Relaxed surfaces of Pt2Ge3Ga (Pn-3m)

Miller indices refer to the conventional cell with roughly a = 6.0 Å. A slab's termination, or an adsorbate's site, needn't be the most stable one. Unless it was free, the lattice is the bulk crystal's, which may come from another functional.

A (111) slab (6 Ga, 18 Ge and 12 Pt atoms), relaxed in r2SCAN:
36
Lattice="8.4615 0 0 4.2308 7.3279 0 0 0 22.856" pbc="T T F"
Ga 4.231 2.443 7.163
Ge 8.462 2.448 7.158
Ge 6.351 6.104 7.158
Ge 10.573 6.104 7.158
Pt 0 0 7.924
Pt 6.359 3.671 8.006
Pt 10.564 3.671 8.006
Pt 8.462 7.313 8.006
Ge 2.092 1.208 8.816
Ge 6.369 1.208 8.816
Ge 4.231 4.912 8.816
Ga 8.462 4.885 8.832
Ga 0 0 10.496
Ge 4.231 0.003 10.554
Ge 2.118 3.663 10.554
Ge 6.344 3.663 10.554
Pt 2.115 1.221 11.428
Pt 6.346 1.221 11.428
Pt 4.231 4.885 11.428
Pt 8.462 4.885 11.428
Ge 8.462 2.44 12.302
Ge 6.344 6.108 12.302
Ge 10.579 6.108 12.302
Ga 4.231 2.443 12.36
Ge 2.138 1.235 14.04
Ge 6.323 1.235 14.04
Ge 4.231 4.859 14.04
Ga 8.462 4.885 14.024
Pt 4.231 2.443 14.932
Pt 8.462 2.458 14.85
Pt 6.359 6.099 14.85
Pt 10.564 6.099 14.85
Ga 0 0 15.693
Ge 6.351 3.666 15.698
Ge 10.573 3.666 15.698
Ge 8.462 7.323 15.698

A (221) slab (12 Ga, 36 Ge and 24 Pt atoms), relaxed in r2SCAN with the first 28 atoms held:
72
Lattice="8.4615 0 0 4.2308 12.6923 0 0 0 26.1864" pbc="T T F"
Ga 4.231 4.231 11.099
Ge 8.462 4.231 11.099
Ge 6.346 10.577 11.099
Ge 10.577 10.577 11.099
Pt 4.231 11.987 11.597
Pt 8.462 11.987 11.597
Ge 2.115 0.705 12.096
Ge 6.346 0.705 12.096
Ge 4.231 7.051 12.096
Ga 8.462 7.051 12.096
Pt 6.346 8.462 12.595
Pt 10.577 8.462 12.595
Ge 2.115 3.526 13.093
Ge 6.346 3.526 13.093
Ga 4.231 9.872 13.093
Ge 8.462 9.872 13.093
Pt 4.231 4.936 13.592
Pt 8.462 4.936 13.592
Ge 0 0 14.09
Ga 4.231 0 14.09
Ge 2.115 6.346 14.09
Ge 6.346 6.346 14.09
Pt 2.115 1.41 14.589
Pt 6.346 1.41 14.589
Ge 4.231 2.821 15.088
Ga 8.462 2.821 15.088
Ge 6.346 9.167 15.088
Ge 10.577 9.167 15.088
Ge 6.365 12.092 7.295
Ge 10.564 12.094 7.295
Pt 4.234 0.808 7.802
Pt 8.465 0.785 7.801
Ge 2.084 2.269 8.042
Ge 6.385 2.271 8.04
Ge 8.466 8.464 8.191
Ga 4.235 8.466 8.255
Pt 6.37 9.892 8.662
Pt 10.563 9.892 8.661
Ge 2.136 4.843 8.964
Ge 6.326 4.841 8.967
Ge 4.235 11.308 9.073
Ga 8.467 11.304 9.082
Pt 8.463 6.247 9.553
Pt 4.232 6.26 9.585
Ge 4.232 1.476 10.149
Ge 6.377 7.696 10.078
Ge 10.551 7.697 10.077
Ga 8.461 1.476 10.159
Pt 2.119 2.831 10.667
Pt 6.343 2.831 10.669
Pt 4.231 10.576 15.518
Pt 8.462 10.572 15.514
Ge 6.376 11.924 16.012
Ge 10.548 11.925 16.012
Ga 4.229 5.696 16.116
Ge 8.459 5.669 16.116
Pt 6.348 7.106 16.584
Pt 10.568 7.105 16.583
Ge 6.391 2.15 17.09
Ge 2.063 2.151 17.089
Ge 4.227 8.519 17.194
Ga 8.458 8.529 17.258
Pt 4.226 3.528 17.509
Pt 8.457 3.567 17.565
Ge 2.128 4.96 18.008
Ge 6.324 4.96 18.007
Ga 4.227 11.113 18.153
Ge 8.46 11.106 18.178
Pt 10.591 12.621 18.35
Pt 6.325 12.619 18.35
Ga 4.226 1.297 18.812
Ge 8.459 1.333 18.943

A (110) slab (6 Ga, 18 Ge and 12 Pt atoms), relaxed in r2SCAN with the first 12 atoms held:
36
Lattice="5.9832 0 0 0 8.4615 0 0 0 24.7969" pbc="T T F"
Pt 1.496 0 11.341
Ge 0 2.115 11.341
Ge 2.992 2.115 11.341
Pt 1.496 4.231 11.341
Ge 0 6.346 11.341
Ge 2.992 6.346 11.341
Ga 0 0 13.456
Ge 2.992 0 13.456
Pt 4.487 2.115 13.456
Ge 0 4.231 13.456
Ga 2.992 4.231 13.456
Pt 4.487 6.346 13.456
Ge 3.063 2.083 7.033
Ge 5.912 2.148 7.033
Ge 5.912 6.314 7.033
Ge 3.063 6.379 7.033
Pt 1.479 0 7.235
Pt 1.513 4.231 7.235
Ga 3.012 0 9.188
Ge 5.952 0 9.195
Ge 3.023 4.231 9.195
Ga 5.962 4.231 9.188
Pt 4.487 2.115 9.267
Pt 4.487 6.346 9.267
Pt 1.508 0 15.542
Pt 1.483 4.231 15.542
Ge 0.025 2.08 15.584
Ge 2.967 2.151 15.584
Ge 2.967 6.31 15.584
Ge 0.025 6.382 15.584
Pt 4.487 2.115 17.552
Pt 4.487 6.346 17.552
Ge 0.038 0 17.787
Ga 2.954 0 17.774
Ga 0.037 4.231 17.774
Ge 2.954 4.231 17.787

A (211) slab (10 Ga, 30 Ge and 20 Pt atoms), relaxed in r2SCAN:
60
Lattice="8.4615 0 0 0 10.3632 0 0 0 26.4332" pbc="T T F"
Ge 2.117 8.815 7.323
Ge 6.327 8.989 7.28
Pt 6.323 6.586 7.578
Ge 8.454 1.903 8.35
Ge 0.219 7.005 8.265
Ga 3.983 7.016 8.274
Ga 4.236 1.886 8.39
Pt 0.022 9.724 8.383
Pt 4.198 9.715 8.454
Ge 2.13 5.292 9.356
Ge 6.369 0.125 9.592
Ge 2.081 0.185 9.593
Pt 6.369 2.677 9.614
Pt 2.102 2.751 9.564
Ge 6.358 5.218 9.573
Ga 0.004 8.663 10.694
Ga 0.021 3.549 10.803
Ge 4.217 3.549 10.803
Pt 0.05 6.1 10.773
Pt 4.224 6.087 10.797
Ge 4.232 8.664 10.772
Ge 2.109 1.778 11.978
Ge 6.337 1.758 12.002
Ge 2.122 6.927 11.995
Ge 6.368 6.911 11.97
Pt 2.111 9.532 11.978
Pt 6.362 9.508 11.993
Pt 4.218 2.591 13.217
Pt 8.45 2.591 13.217
Ge 0.007 5.194 13.197
Ga 4.237 5.191 13.221
Ge 0.007 10.351 13.236
Ga 4.237 10.354 13.212
Ge 6.337 3.424 14.431
Pt 6.362 6.037 14.44
Ge 2.122 8.618 14.438
Ge 2.109 3.404 14.455
Pt 2.111 6.013 14.455
Ge 6.368 8.634 14.463
Ga 0.021 1.633 15.63
Ge 4.217 1.632 15.63
Pt 4.224 9.457 15.637
Ga 0.004 6.882 15.739
Ge 4.232 6.881 15.661
Pt 0.05 9.445 15.661
Pt 6.369 2.505 16.819
Ge 2.081 4.996 16.84
Ge 6.369 5.057 16.841
Pt 2.102 2.43 16.869
Ge 6.358 10.327 16.86
Ge 2.13 10.253 17.078
Ga 4.236 3.295 18.043
Pt 0.022 5.821 18.05
Pt 4.198 5.83 17.979
Ge 8.454 3.278 18.083
Ge 0.219 8.54 18.168
Ga 3.983 8.529 18.159
Pt 6.323 8.959 18.855
Ge 2.117 6.73 19.11
Ge 6.327 6.556 19.153
